Relaxed crystal structures

K3GdF6 (P21/c), relaxed in r2SCAN:
{"group": "P2_1/c", "cell": {"a": 6.334, "b": 6.615, "c": 10.852, "beta": 123.96}, "sites": [["K", "2a", 0, 0, 0], ["K", "4e", 0.2203, 0.0562, 0.7414], ["Gd", "2d", 0.5, 0, 0.5], ["F", "4e", 0.165, 0.1794, 0.4483], ["F", "4e", 0.2458, 0.7303, 0.4196], ["F", "4e", 0.3984, 0.068, 0.2726]]}

Rb3GdF6 (I4/m), relaxed in r2SCAN:
{"group": "I4/m", "cell": {"a": 6.606, "c": 9.753}, "sites": [["Gd", "2a", 0, 0, 0], ["Rb", "2b", 0, 0, 0.5], ["Rb", "4d", 0, 0.5, 0.25], ["F", "4e", 0, 0, 0.227], ["F", "8h", 0.3069, 0.1348, 0]]}

Rb3BiF6 (I4/m), relaxed in r2SCAN:
{"group": "I4/m", "cell": {"a": 6.654, "c": 9.832}, "sites": [["Rb", "2a", 0, 0, 0], ["Rb", "4d", 0, 0.5, 0.25], ["Bi", "2b", 0, 0, 0.5], ["F", "4e", 0, 0, 0.2701], ["F", "8h", 0.1886, 0.364, 0]]}

Li3AlF6 (P21/c), relaxed in r2SCAN:
{"group": "P2_1/c", "cell": {"a": 4.881, "b": 5.04, "c": 8.821, "beta": 123.14}, "sites": [["Li", "2a", 0, 0, 0], ["Li", "4e", 0.228, 0.0418, 0.736], ["Al", "2d", 0.5, 0, 0.5], ["F", "4e", 0.1385, 0.1776, 0.4472], ["F", "4e", 0.2548, 0.7023, 0.4165], ["F", "4e", 0.4053, 0.0777, 0.275]]}

Rb3(BF4)F2 (P-421m), relaxed in r2SCAN:
{"group": "P-42_1m", "cell": {"a": 5.161, "c": 14.306}, "sites": [["Rb", "2a", 0, 0, 0], ["Rb", "4d", 0, 0, 0.2324], ["B", "2c", 0, 0.5, 0.4157], ["F", "2c", 0, 0.5, 0.1055], ["F", "2c", 0, 0.5, 0.8677], ["F", "4e", 0.1555, 0.6555, 0.3509], ["F", "4e", 0.6591, 0.1591, 0.5362]]}
